Relaxed structures from a DFT study of the reaction Si-O + HBr → Si-Br + H-O of one molecule with one Si-O bond in phosphosilicate glass with one P to eight Si (modelled as Si32P4O74)

They can include metastable forms, forms that only their symmetry keeps from distorting, and reference structures, such as a clean host or a free molecule. Many lattices were held, and may come from another functional. Learned potentials proposed many of the starting structures, and made any amorphous part.

A cell of the film with the gas or its products, at a minimum along the reaction's path (1 Br, 1 H, 74 O, 4 P and 32 Si atoms), relaxed in r2SCAN+rVV10:
112
Lattice="12.0731 -0.0934 -0.0073 -0.094 11.4388 0.0469 -0.0072 0.0464 11.8446" pbc="T T T"
O 0.414 0.684 0.044
O 3.061 1.067 0.128
Si 4.043 6.017 0.178
O 5.619 1.662 0.289
O 9.96 11.065 0.325
Si 7.192 1.383 0.404
O 1.357 3.092 0.367
Si 8.615 10.186 0.378
O 7.427 4.827 0.514
O 7.354 11.206 0.471
Si 1.617 1.522 0.661
O 10.042 2.75 0.715
Si 1.449 4.632 0.769
P 6.902 6.167 0.765
O 4.003 9.886 0.772
O 2.999 5.059 0.939
O 5.376 6.219 1.106
O 8.658 9.268 1.716
O 7.74 2.108 1.758
O 7.603 6.861 1.989
O 6.101 8.938 2.014
Si 9.246 2.594 2.127
O 1.541 1.234 2.239
H 6.42 3.98 2.194
O 0.697 4.819 2.214
Si 4.676 9.64 2.197
O 0.762 7.386 2.397
Si 7.535 8.422 2.505
O 9.439 3.98 2.961
O 4.877 11.064 2.974
O 9.798 1.429 3.09
P 0.569 6.12 3.085
O 3.752 8.672 3.129
Br 5.726 4.02 3.449
Si 1.152 0.317 3.483
O 1.866 10.377 3.555
O 11.586 11.226 3.647
O 11.224 5.848 3.731
O 7.718 8.556 4.105
Si 10.307 0.383 4.19
Si 10.312 4.565 4.188
O 1.619 5.835 4.23
Si 2.843 9.355 4.296
O 9.141 10.67 4.546
Si 5.039 11.16 4.588
O 1.588 1.261 4.722
O 11.347 3.463 4.788
O 4.806 1.246 5.027
O 6.536 10.767 4.998
Si 7.874 9.856 5.094
O 2.034 8.273 5.182
O 3.898 10.193 5.233
O 9.339 5.028 5.4
O 4.008 6.618 5.372
Si 2.377 6.702 5.381
O 10.599 1.103 5.616
Si 11.206 2.514 6.107
Si 1.699 1.379 6.3
O 5.073 3.338 6.287
P 4.673 1.845 6.465
Si 4.999 6.858 6.647
O 3.142 1.959 6.732
O 6.09 5.678 6.673
O 5.821 8.231 6.688
O 8.04 9.455 6.663
O 0.558 2.369 6.842
O 1.852 6.082 6.785
O 7.641 3.6 6.889
Si 9.07 4.349 6.852
O 1.456 11.283 6.917
O 10.212 3.238 7.144
Si 6.172 4.16 7.188
O 5.429 1.156 7.503
Si 6.875 8.96 7.69
O 9.118 5.447 8.028
O 4.048 6.863 7.967
O 3.489 10.529 8.072
Si 2.692 5.992 8.174
P 1.998 10.899 8.335
O 3.167 4.488 8.545
O 6.103 10.147 8.462
O 5.781 4.083 8.749
O 1.263 9.549 8.659
O 7.467 7.985 8.848
Si 4.708 10.473 9.187
O 1.902 0.514 9.287
O 11.417 5.613 9.294
O 1.839 6.586 9.385
Si 9.823 5.426 9.484
Si 4.393 4.174 9.579
O 4.839 0.3 10.11
O 4.281 9.205 10.118
O 9.583 4.019 10.217
Si 0.453 6.456 10.194
Si 0.6 9.419 10.182
O 11.486 10.408 10.209
O 10.533 1.514 10.318
O 4.066 2.813 10.321
O 9.249 6.703 10.301
Si 8.079 7.812 10.334
O -0.05 7.97 10.432
O 4.505 5.401 10.632
O 8.517 9.253 10.921
O 8.03 2.042 11.002
Si 9.545 2.624 11.002
Si 11.168 0.229 11.087
Si 4.372 1.457 11.123
O 1.841 9.585 11.206
O 6.97 7.225 11.405
Si 3.351 9.051 11.43
O 0.69 5.615 11.543
O 3.339 7.49 11.821

A cell of the film after the reaction (1 Br, 1 H, 74 O, 4 P and 32 Si atoms), relaxed in r2SCAN+rVV10:
112
Lattice="12.0731 -0.0934 -0.0073 -0.094 11.4388 0.0469 -0.0072 0.0464 11.8446" pbc="T T T"
Si 4.071 5.96 0.117
O 5.462 1.434 0.249
Si 8.55 10.068 0.248
O 0.297 0.67 0.323
Si 6.999 0.985 0.272
O 7.562 4.953 0.327
O 9.826 11.026 0.426
O 1.231 3.114 0.465
Si 1.562 1.548 0.735
Si 1.439 4.675 0.748
P 6.927 6.202 0.711
O 4.002 9.866 0.706
O 3.025 4.988 0.865
O 9.594 2.857 0.982
O 5.4 6.111 1.057
O 8.427 9.284 1.648
O 7.512 1.024 1.818
O 7.541 6.863 2.003
O 0.709 5.009 2.18
O 5.902 8.824 2.206
Si 4.536 9.654 2.194
O 1.742 1.251 2.308
O 0.772 7.571 2.349
H 6.886 1.403 2.453
Si 9.114 3.088 2.503
Si 7.414 8.417 2.534
O 4.8 11.102 2.906
O 9.97 4.373 3.009
Br 7.042 3.671 3.142
P 0.745 6.306 3.062
O 3.45 8.84 3.082
O 11.51 0.245 3.4
Si 1.039 0.498 3.534
O 9.472 1.857 3.479
O 1.529 10.465 3.834
O 2.002 6.009 3.967
O 11.614 6.051 4.054
O 7.753 8.629 4.103
Si 10.191 0.645 4.246
Si 10.648 4.781 4.402
Si 2.673 9.483 4.356
O 9.104 10.84 4.535
Si 4.989 11.215 4.516
O 1.445 1.447 4.778
O 4.788 1.337 4.876
O 6.482 10.807 4.924
O 11.547 3.575 5.009
Si 7.864 9.959 5.059
O 3.825 10.306 5.19
Si 2.536 6.767 5.297
O 4.16 6.756 5.304
O 2.048 8.312 5.279
O 9.548 5.157 5.537
O 10.671 1.167 5.71
O 5.119 3.399 6.152
Si 1.708 1.445 6.346
P 4.699 1.909 6.334
Si 11.281 2.559 6.258
O 1.973 5.984 6.604
Si 5.067 6.911 6.643
O 8.043 9.578 6.637
O 3.181 2.027 6.66
O 7.679 3.632 6.75
O 6.148 5.723 6.664
O 5.869 8.285 6.706
Si 9.109 4.37 6.893
O 1.502 11.309 6.855
O 0.597 2.37 7.048
Si 6.214 4.18 7.1
O 5.47 1.173 7.328
O 10.225 3.255 7.251
Si 6.926 9.025 7.687
O 4.047 6.86 7.911
O 3.449 10.42 8.035
O 9.015 5.375 8.138
Si 2.7 5.955 8.06
P 1.984 10.899 8.288
O 3.189 4.471 8.479
O 6.11 10.179 8.464
O 1.146 9.618 8.626
O 5.798 4.039 8.653
O 7.527 8.022 8.819
Si 4.676 10.412 9.142
O 1.938 0.546 9.215
O 1.745 6.551 9.194
O 11.343 5.521 9.341
Si 4.422 4.161 9.504
Si 9.753 5.319 9.575
O 4.699 0.29 9.982
Si 0.419 6.444 10.108
O 4.303 9.141 10.084
Si 0.555 9.44 10.174
O 4.086 2.826 10.287
O 9.486 3.946 10.342
Si 8.11 7.772 10.309
O 11.991 7.874 10.327
O 9.194 6.602 10.363
O 11.497 10.476 10.354
O 4.532 5.399 10.545
O 10.451 1.575 10.643
O 8.797 9.115 10.851
Si 4.242 1.414 11.026
O 7.863 1.979 11.133
O 1.849 9.527 11.141
Si 9.341 2.627 11.238
Si 11.09 0.231 11.288
O 6.942 7.363 11.418
Si 3.357 8.997 11.384
O 0.764 5.656 11.471
O 7.181 10.925 11.729
O 2.891 1.136 11.836
O 3.362 7.44 11.798

A cell of the film with the gas or its products, at a minimum along the reaction's path (1 Br, 1 H, 74 O, 4 P and 32 Si atoms), relaxed in r2SCAN+rVV10:
112
Lattice="12.0731 -0.0934 -0.0073 -0.094 11.4388 0.0469 -0.0072 0.0464 11.8446" pbc="T T T"
O 3.043 1.061 0.113
Si 4.086 5.923 0.185
O 0.407 0.597 0.265
O 5.579 1.688 0.287
O 1.305 3.062 0.368
Si 8.533 10.193 0.434
O 9.907 11.029 0.415
Si 7.143 1.433 0.509
O 7.595 4.822 0.47
O 7.31 11.25 0.588
Si 1.633 1.513 0.721
Si 1.427 4.609 0.752
P 6.944 6.079 0.802
O 4.049 9.855 0.753
O 9.988 2.772 0.943
O 2.988 4.998 0.916
O 5.415 5.98 1.146
O 8.568 9.229 1.737
O 7.597 2.18 1.886
O 7.587 6.78 2.059
O 6.02 8.789 2.11
O 0.674 4.826 2.193
Si 4.639 9.588 2.212
O 1.675 1.294 2.313
Si 9.096 2.647 2.303
O 0.717 7.393 2.356
Si 7.494 8.348 2.55
O 4.9 11.003 2.982
O 9.289 4.034 3.139
P 0.531 6.132 3.053
O 3.612 8.695 3.106
O 9.576 1.475 3.298
O 11.628 -0.042 3.524
Si 1.128 0.405 3.524
O 11.188 5.866 3.703
O 1.779 10.435 3.683
O 7.74 8.52 4.136
O 1.578 5.859 4.204
Si 10.275 0.42 4.274
Si 10.276 4.63 4.269
Si 2.781 9.376 4.328
Si 5.06 11.103 4.595
O 9.198 10.631 4.665
O 1.515 1.344 4.777
O 11.319 3.509 4.823
O 4.801 1.203 4.983
O 6.56 10.727 5.024
Si 7.9 9.808 5.138
O 1.98 8.283 5.211
O 3.907 10.15 5.24
O 3.958 6.627 5.343
Si 2.326 6.709 5.371
O 9.407 5.157 5.534
O 10.678 1.12 5.686
Si 11.225 2.567 6.149
O 5.116 3.316 6.157
Si 1.689 1.449 6.347
P 4.688 1.841 6.406
O 6.055 5.672 6.594
Si 4.953 6.84 6.619
O 3.167 1.99 6.708
O 5.771 8.208 6.694
O 8.025 9.331 6.686
O 7.644 3.634 6.816
O 1.811 6.06 6.766
O 0.579 2.47 6.903
Si 9.069 4.383 6.926
O 1.424 11.359 6.973
Si 6.16 4.155 7.107
O 10.223 3.278 7.192
O 5.436 1.164 7.458
Si 6.834 8.907 7.708
O 4.015 6.813 7.946
O 3.441 10.556 8.104
O 9.014 5.385 8.18
Si 2.645 5.969 8.159
Br 8.452 0.643 8.256
O 6.047 10.124 8.419
P 1.959 10.948 8.386
O 3.103 4.465 8.546
H 9.798 0.987 8.567
O 5.727 4.062 8.655
O 1.21 9.606 8.701
O 7.376 7.955 8.912
Si 4.679 10.442 9.19
O 11.359 5.658 9.309
O 1.883 0.554 9.352
O 1.8 6.6 9.359
Si 4.366 4.138 9.531
Si 9.782 5.438 9.602
O 4.843 0.256 10.129
O 4.274 9.152 10.097
Si 0.426 6.47 10.191
Si 0.595 9.43 10.24
O 4.058 2.762 10.253
O 11.5 10.439 10.329
O 9.658 4.052 10.402
O 9.206 6.741 10.377
Si 8.002 7.818 10.4
O -0.067 7.982 10.46
O 10.599 1.573 10.558
O 4.512 5.339 10.61
O 8.399 9.283 10.962
Si 4.358 1.437 11.106
O 8.054 2.088 11.16
Si 9.562 2.672 11.211
O 1.871 9.514 11.232
Si 11.166 0.216 11.26
Si 3.388 8.989 11.437
O 0.692 5.601 11.519
O 6.917 7.213 11.492
O 3.45 7.436 11.861

A cell of the film with the gas or its products, at a minimum along the reaction's path (1 Br, 1 H, 74 O, 4 P and 32 Si atoms), relaxed in r2SCAN+rVV10:
112
Lattice="12.0731 -0.0934 -0.0073 -0.094 11.4388 0.0469 -0.0072 0.0464 11.8446" pbc="T T T"
O 3.457 7.38 0.041
O 3.058 1.062 0.12
O 0.42 0.598 0.247
Si 4.102 5.92 0.205
O 5.595 1.674 0.31
O 1.32 3.061 0.374
Si 8.559 10.191 0.436
O 9.924 11.037 0.408
Si 7.163 1.421 0.518
O 7.603 4.822 0.485
O 7.328 11.238 0.597
Si 1.64 1.509 0.719
Si 1.447 4.606 0.764
P 6.961 6.084 0.813
O 4.05 9.848 0.776
O 10 2.775 0.912
O 3.012 4.985 0.933
O 5.432 5.993 1.162
O 8.609 9.227 1.741
O 7.629 2.166 1.893
O 7.608 6.787 2.068
O 6.061 8.81 2.1
O 0.697 4.826 2.206
Si 4.672 9.588 2.223
O 1.676 1.288 2.312
Si 9.135 2.642 2.284
O 0.753 7.394 2.363
Si 7.528 8.357 2.554
O 4.925 11.009 2.988
O 9.327 4.027 3.121
P 0.555 6.135 3.061
O 3.673 8.683 3.137
O 9.638 1.472 3.272
Si 1.162 0.385 3.525
O 11.666 -0.07 3.556
O 11.207 5.876 3.702
O 1.819 10.414 3.65
O 7.763 8.536 4.141
O 1.596 5.862 4.218
Si 10.31 0.425 4.278
Si 10.3 4.629 4.259
Si 2.814 9.374 4.334
Si 5.084 11.112 4.599
O 9.215 10.651 4.676
O 1.589 1.309 4.779
O 11.353 3.52 4.819
O 4.848 1.219 4.99
O 6.579 10.737 5.039
Si 7.923 9.82 5.149
O 2.014 8.286 5.224
O 3.919 10.178 5.25
O 3.981 6.619 5.357
Si 2.349 6.709 5.383
O 9.412 5.151 5.514
O 10.715 1.138 5.68
Si 11.26 2.581 6.151
O 5.137 3.336 6.172
Si 1.726 1.438 6.35
P 4.726 1.858 6.406
O 6.088 5.688 6.608
Si 4.975 6.847 6.631
O 3.212 1.959 6.736
O 5.784 8.22 6.701
O 8.039 9.341 6.697
O 7.67 3.636 6.832
O 1.834 6.061 6.779
O 0.628 2.483 6.881
Si 9.099 4.392 6.92
O 1.437 11.36 6.996
Si 6.19 4.174 7.122
O 10.271 3.312 7.187
O 5.5 1.192 7.456
Si 6.85 8.913 7.719
H 7.184 0.909 7.887
O 4.039 6.81 7.96
O 3.46 10.563 8.12
Br 8.577 0.705 8.247
O 9.042 5.41 8.161
Si 2.667 5.968 8.172
O 6.046 10.114 8.44
P 1.975 10.947 8.406
O 3.128 4.463 8.56
O 5.751 4.071 8.667
O 1.236 9.6 8.72
O 7.391 7.956 8.918
Si 4.683 10.423 9.219
O 11.379 5.642 9.324
O 1.901 0.551 9.375
O 1.819 6.595 9.371
Si 4.39 4.14 9.547
Si 9.795 5.435 9.594
O 4.862 0.249 10.143
O 4.267 9.14 10.122
Si 0.443 6.461 10.201
O 4.096 2.758 10.262
Si 0.603 9.422 10.252
O 11.508 10.428 10.326
O 9.639 4.044 10.376
O 9.222 6.737 10.376
Si 8.021 7.815 10.405
O 10.609 1.57 10.537
O -0.056 7.972 10.463
O 4.531 5.34 10.628
O 8.422 9.279 10.966
Si 4.378 1.432 11.123
Si 11.176 0.221 11.239
O 8.054 2.076 11.157
Si 9.566 2.659 11.18
O 1.869 9.507 11.258
O 0.717 5.602 11.534
O 6.937 7.214 11.5
Si 3.383 8.98 11.466

A cell of the film after the reaction (1 Br, 1 H, 74 O, 4 P and 32 Si atoms), relaxed in r2SCAN+rVV10:
112
Lattice="12.0731 -0.0934 -0.0073 -0.094 11.4388 0.0469 -0.0072 0.0464 11.8446" pbc="T T T"
O 2.814 0.86 0.045
O 3.709 7.342 0.078
Si 4.23 5.858 0.333
Si 8.468 10.358 0.331
O 5.327 1.617 0.431
Si 1.389 1.462 0.516
Si 6.922 1.474 0.553
O 1.568 3.059 0.625
O 7.778 4.838 0.567
O 7.184 11.32 0.574
O 9.774 2.907 0.756
P 7.097 6.1 0.811
O 4.157 9.845 0.755
Si 1.587 4.604 0.941
O 3.119 5.069 1.188
O 5.601 5.932 1.238
O 8.655 9.443 1.675
O 7.504 2.194 1.905
O 1.066 0.862 1.98
O 7.796 6.918 1.954
O 6.136 8.849 2.092
Si 9.04 2.668 2.189
Si 4.734 9.608 2.219
O 0.709 4.82 2.305
O 0.78 7.388 2.458
Si 7.64 8.469 2.479
O 9.716 1.448 3.001
O 4.917 11.053 2.955
O 9.283 4.003 3.084
P 0.539 6.13 3.144
O 3.757 8.696 3.157
Si 0.911 0.116 3.377
O 1.656 10.194 3.471
O 11.152 5.881 3.704
O 11.356 11.09 3.734
O 7.85 8.538 4.079
Si 10.136 0.436 4.176
Si 10.249 4.614 4.218
O 1.532 5.832 4.332
Si 2.752 9.346 4.265
O 1.467 1.095 4.558
O 8.896 10.829 4.583
Si 4.978 11.144 4.572
O 11.317 3.533 4.791
O 4.953 1.271 4.968
Si 7.802 9.803 5.114
O 6.364 10.535 5.072
O 2.064 8.25 5.231
O 3.694 10.347 5.166
O 3.985 6.524 5.432
Si 2.357 6.675 5.449
O 9.318 5.083 5.457
O 10.428 1.225 5.559
Si 1.665 1.288 6.136
Si 11.173 2.55 6.08
O 5.171 3.31 6.272
P 4.626 1.858 6.384
O 3.08 2.042 6.394
O 0.535 2.277 6.715
Si 4.971 6.808 6.705
O 5.754 8.201 6.687
O 8.022 9.365 6.663
O 6.084 5.649 6.784
Si 9.122 4.438 6.93
O 1.831 6.059 6.854
O 1.51 11.246 6.9
O 7.71 3.658 7.056
O 10.277 3.314 7.2
Si 6.189 4.123 7.274
O 5.154 1.113 7.519
Si 6.812 8.954 7.673
O 9.242 5.619 8.013
O 4.031 6.822 8.032
Si 2.685 5.938 8.23
O 3.392 10.36 8.216
O 6.074 10.219 8.347
P 1.938 10.912 8.381
O 3.165 4.436 8.589
Br 10.355 11.193 8.65
O 5.74 3.948 8.808
O 1.075 9.664 8.794
O 7.317 7.987 8.876
O 1.914 0.627 9.223
Si 4.72 10.421 9.194
H 10.187 2.082 9.305
O 1.828 6.513 9.436
Si 9.764 5.604 9.545
Si 4.35 4.038 9.64
O 11.374 5.507 9.565
O 4.585 9.085 10.131
O 4.789 0.214 10.167
O 9.153 4.283 10.224
O 10.163 1.963 10.271
O 3.923 2.675 10.321
Si 0.5 6.364 10.331
O 9.277 6.964 10.269
Si 7.962 7.897 10.352
Si 0.713 9.318 10.395
O 0.027 7.874 10.573
Si 11.04 0.225 10.793
O 4.533 5.181 10.773
O 8.23 9.37 10.938
O 11.761 10.241 11.021
O 7.665 2.25 11.141
Si 9.118 2.957 11.119
O 2.133 9.341 11.133
Si 4.179 1.328 11.158
O 0.115 1.294 11.407
O 6.962 7.127 11.422
Si 3.64 8.908 11.427
O 0.882 5.535 11.646
O 9.701 11.379 11.874

A cell of the film with the gas or its products, at a minimum along the reaction's path (1 Br, 1 H, 74 O, 4 P and 32 Si atoms), relaxed in r2SCAN+rVV10:
112
Lattice="12.0731 -0.0934 -0.0073 -0.094 11.4388 0.0469 -0.0072 0.0464 11.8446" pbc="T T T"
O 0.322 0.683 0.112
O 2.969 1.066 0.107
Si 4.043 5.957 0.189
O 5.513 1.655 0.322
O 1.275 3.101 0.36
Si 8.514 10.187 0.417
O 9.877 11.034 0.358
Si 7.087 1.405 0.473
O 7.544 4.835 0.47
O 7.274 11.227 0.559
Si 1.544 1.534 0.67
O 9.926 2.755 0.787
Si 1.398 4.642 0.761
P 6.904 6.101 0.787
O 3.967 9.881 0.755
O 2.959 5.028 0.933
O 5.377 6.024 1.14
O 8.561 9.241 1.735
O 7.591 2.162 1.826
O 7.548 6.811 2.04
O 6.006 8.853 2.045
Si 9.103 2.633 2.189
O 0.647 4.845 2.204
Si 4.61 9.619 2.191
O 1.52 1.266 2.254
O 0.676 7.414 2.388
Si 7.457 8.379 2.531
O 9.317 4.014 3.027
O 4.845 11.045 2.951
P 0.499 6.144 3.073
O 3.642 8.694 3.122
O 9.636 1.466 3.164
Si 1.067 0.352 3.481
O 1.76 10.4 3.587
O 11.489 11.295 3.592
O 11.158 5.853 3.717
O 7.65 8.544 4.129
Si 10.222 0.405 4.208
Si 10.245 4.591 4.216
O 1.557 5.871 4.213
Si 2.761 9.386 4.303
O 9.084 10.666 4.574
Si 4.99 11.169 4.562
O 1.48 1.289 4.729
O 11.272 3.475 4.803
O 4.759 1.278 4.942
O 6.478 10.773 5
Si 7.811 9.854 5.106
O 1.982 8.299 5.21
O 3.834 10.229 5.217
O 3.947 6.638 5.359
Si 2.312 6.721 5.375
O 9.31 5.082 5.453
O 10.563 1.102 5.637
Si 11.15 2.524 6.123
O 5.043 3.376 6.167
Si 1.642 1.416 6.3
P 4.63 1.887 6.379
O 6.046 5.705 6.635
Si 4.93 6.865 6.642
Br 11.074 8.108 6.631
O 3.102 2.008 6.663
H 9.799 7.472 6.668
O 5.726 8.251 6.713
O 7.958 9.442 6.676
O 1.801 6.062 6.765
O 0.508 2.406 6.859
O 7.582 3.615 6.857
Si 9.016 4.355 6.881
O 1.412 11.327 6.936
Si 6.107 4.176 7.13
O 10.149 3.238 7.162
O 5.386 1.203 7.42
Si 6.793 8.968 7.711
O 3.987 6.825 7.965
O 9.031 5.437 8.073
O 3.438 10.561 8.08
Si 2.616 5.978 8.165
P 1.95 10.939 8.354
O 6.047 10.179 8.466
O 3.065 4.473 8.559
O 5.682 4.075 8.678
O 1.216 9.591 8.678
O 7.367 7.985 8.876
Si 4.649 10.474 9.197
O 1.862 0.554 9.308
O 11.33 5.597 9.338
O 1.756 6.603 9.356
Si 9.736 5.424 9.536
Si 4.322 4.158 9.554
O 4.786 0.296 10.122
O 4.229 9.187 10.102
Si 0.382 6.467 10.187
Si 0.547 9.422 10.194
O 11.446 10.425 10.249
O 4.016 2.798 10.303
O 9.502 4.013 10.261
O 9.16 6.72 10.324
O 10.442 1.517 10.391
Si 7.976 7.816 10.37
O 11.947 7.886 10.411
O 4.468 5.374 10.614
O 8.387 9.271 10.946
Si 11.086 0.224 11.138
Si 4.295 1.45 11.126
O 7.934 2.044 11.066
Si 9.447 2.629 11.069
O 1.802 9.52 11.214
Si 3.324 9.014 11.431
O 0.666 5.646 11.54
O 6.888 7.219 11.461
O 3.397 7.463 11.858

A cell of the film after the reaction (1 Br, 1 H, 74 O, 4 P and 32 Si atoms), relaxed in r2SCAN+rVV10:
112
Lattice="12.0731 -0.0934 -0.0073 -0.094 11.4388 0.0469 -0.0072 0.0464 11.8446" pbc="T T T"
O 3.125 1.012 0.029
O 5.638 1.618 0.105
O 0.5 0.59 0.22
Si 4.106 5.9 0.223
Si 7.187 1.381 0.399
O 1.444 3.021 0.423
O 7.624 4.798 0.452
O 10.008 11.097 0.543
O 7.393 11.206 0.519
Si 8.673 10.207 0.56
Si 1.744 1.453 0.701
O 4.126 9.823 0.669
Si 1.495 4.581 0.753
P 7.003 6.075 0.759
O 9.987 2.734 0.946
O 3.03 5.017 1.043
O 5.476 6.014 1.117
O 7.568 2.125 1.797
O 8.636 9.324 1.913
O 7.674 6.8 1.989
O 0.581 4.822 2.092
O 6.084 8.797 2.076
Si 4.696 9.587 2.139
O 1.799 1.128 2.278
Si 9.051 2.576 2.273
O 0.601 7.381 2.338
Si 7.542 8.337 2.557
O 4.912 11.019 2.897
P 0.384 6.097 2.984
O 3.658 8.697 3.027
O 9.169 3.943 3.147
O 9.507 1.388 3.261
O 11.618 -0.051 3.453
Si 1.135 0.313 3.486
O 11.025 5.803 3.577
O 1.702 10.302 3.71
O 7.744 8.422 4.146
Si 10.255 0.355 4.228
Si 10.181 4.566 4.237
O 1.361 5.783 4.175
Si 2.812 9.309 4.267
Si 5.082 11.134 4.505
O 9.197 10.556 4.647
O 1.532 1.266 4.724
O 11.253 3.463 4.775
O 4.836 1.225 4.92
O 6.565 10.7 4.941
Si 7.877 9.737 5.096
O 3.83 6.149 5.182
O 2.152 8.148 5.169
O 3.912 10.178 5.158
Si 2.256 6.531 5.291
O 9.37 5.108 5.53
O 10.659 1.061 5.639
O 5.494 8.147 5.919
H 4.918 8.924 6.021
Si 11.196 2.512 6.103
O 5.107 3.307 6.172
Si 1.682 1.406 6.294
Si 4.879 6.724 6.309
P 4.7 1.819 6.369
O 6.091 5.682 6.482
O 7.982 9.237 6.621
O 3.17 1.927 6.658
O 1.722 6.011 6.734
O 0.576 2.448 6.815
O 7.634 3.611 6.862
Si 9.072 4.34 6.935
O 1.363 11.332 6.949
Si 6.158 4.187 7.08
O 10.196 3.196 7.164
O 5.454 1.105 7.392
O 4.007 6.85 7.692
O 3.369 10.463 8.025
Si 2.664 6.007 8.062
Si 7.467 9.552 8.111
O 9.085 5.345 8.188
O 5.899 9.918 8.195
P 1.908 10.906 8.352
O 3.12 4.517 8.507
O 5.729 4.162 8.63
O 1.14 9.584 8.695
Br 8.598 11.318 8.742
O 7.701 8.234 9.031
Si 4.627 10.319 9.078
O 1.894 0.517 9.32
O 11.466 5.612 9.261
O 1.878 6.682 9.284
Si 4.359 4.135 9.496
Si 9.894 5.387 9.588
O 4.846 0.15 9.996
O 4.246 9.055 10.023
O 4.086 2.687 10.09
Si 0.53 6.438 10.139
Si 0.598 9.382 10.259
O 9.772 4.015 10.402
O 9.343 6.668 10.41
O 11.495 10.367 10.408
Si 8.221 7.814 10.498
O -0.019 7.916 10.485
O 10.658 1.536 10.556
O 4.467 5.254 10.661
Si 4.397 1.366 10.954
O 8.118 2.059 11.077
Si 9.628 2.634 11.196
O 8.703 9.169 11.206
O 1.898 9.491 11.217
Si 11.224 0.202 11.287
O 0.867 5.522 11.418
O 7.008 7.187 11.43
Si 3.409 8.943 11.396
O 3.457 7.402 11.861

A cell of the film with the gas or its products, at a minimum along the reaction's path (1 Br, 1 H, 74 O, 4 P and 32 Si atoms), relaxed in r2SCAN+rVV10:
112
Lattice="12.1253 0.0608 -0.2685 0.059 11.2453 0.1404 -0.2671 0.1407 11.6367" pbc="T T T"
O 11.218 3.396 -0.037
O 3.083 10.445 0.105
O 2.38 3.727 0.154
Si 10.879 7.114 0.166
O 5.022 8.795 0.207
Si 6.455 8.058 0.279
Si 9.082 9.67 0.296
O 7.232 1.957 0.51
O 5.44 0.073 0.649
O 7.577 9.17 0.626
Si 3.63 2.965 0.813
Si 4.428 10.12 0.911
O 0.89 0.247 1.117
O 6.341 6.892 1.377
O 3.015 1.732 1.643
O 9.706 10.322 1.616
O 10.915 6.742 1.744
O 4.387 3.988 1.805
Si 7.695 2.287 2.042
Si 1.621 1.154 2.238
O 8.524 3.685 2.202
O 4.192 9.859 2.473
O 8.66 1.166 2.677
O 0.619 2.313 2.715
O 1.607 6.801 2.813
O 6.329 2.558 2.908
Si 6.036 6.785 2.961
Si 5.337 3.83 3.092
Si 9.288 10.898 3.065
P 10.456 6.952 3.209
O 6.136 5.22 3.319
O 9.38 5.866 3.423
O 4.62 7.456 3.441
O 2.062 0.261 3.471
Si 9.26 4.239 3.526
O 10.756 3.683 3.594
O 10.026 8.282 3.583
O 7.207 7.595 3.711
O 8.023 10.162 3.723
Si 4.371 9.03 3.846
O 1.127 4.533 3.906
Si 0.165 3.193 3.964
P 1.098 6.082 3.959
O 10.594 10.858 4.014
O 11.701 6.459 4.071
O 4.423 3.631 4.409
Si 7.247 9.009 4.5
O 5.703 9.501 4.653
O 3.103 9.395 4.781
O 8.444 3.936 4.888
Si 2.313 10.803 5.025
O 0.367 2.378 5.33
O 1.844 6.469 5.303
Si 11.328 10.625 5.436
O 0.818 10.487 5.557
O 3.121 0.59 5.806
O 7.919 8.725 5.931
Si 4.683 4.018 5.953
O 10.842 0.704 6.128
O 6.195 4.484 6.209
Si 7.807 4.546 6.255
O 10.937 9.328 6.34
Si 11.757 1.998 6.432
O 3.735 5.292 6.386
O 8.289 6.082 6.417
P 2.213 5.595 6.589
O 4.287 2.754 6.825
O 1.333 4.455 6.766
Si 8.067 7.563 7.033
Si 3.947 1.199 7.054
O 10.78 3.114 7.061
O 5.325 0.402 7.324
O 8.278 3.642 7.52
O 2.181 6.67 7.702
O 0.714 1.454 7.771
O 6.699 7.528 7.882
Si 10.568 9.016 7.89
Br 2.299 9.718 7.902
O 9.323 7.983 7.955
Si 9.644 3.119 8.208
O 7.76 11.139 8.378
O 3.182 1.185 8.484
O 10.256 10.418 8.627
O 11.75 8.302 8.74
Si 6.2 11.186 8.776
Si 1.748 1.749 8.948
H 3.301 9.882 8.906
O 9.479 1.693 8.952
O 4.347 7.433 8.959
Si 5.816 8.067 9.098
O 1.813 3.318 9.215
Si 2.859 6.923 9.186
O 5.692 9.688 9.154
Si 9.12 11.377 9.225
O 10.093 4.243 9.297
O 5.971 0.966 9.889
O 2.821 5.523 9.958
O 2.003 7.925 10.096
O 1.294 1.087 10.329
Si 1.71 4.427 10.348
O 0.178 5.023 10.354
Si 0.5 8.427 10.356
O 6.498 7.549 10.472
P 10.887 4.582 10.591
O 8.843 10.921 10.758
O 0.424 9.95 10.859
O 10.149 5.904 11.019
Si 5.654 1.466 11.397
O 4.436 2.55 11.358
O 9.624 8.472 11.481
Si 1.313 11.115 11.506
O -0.036 7.537 11.591
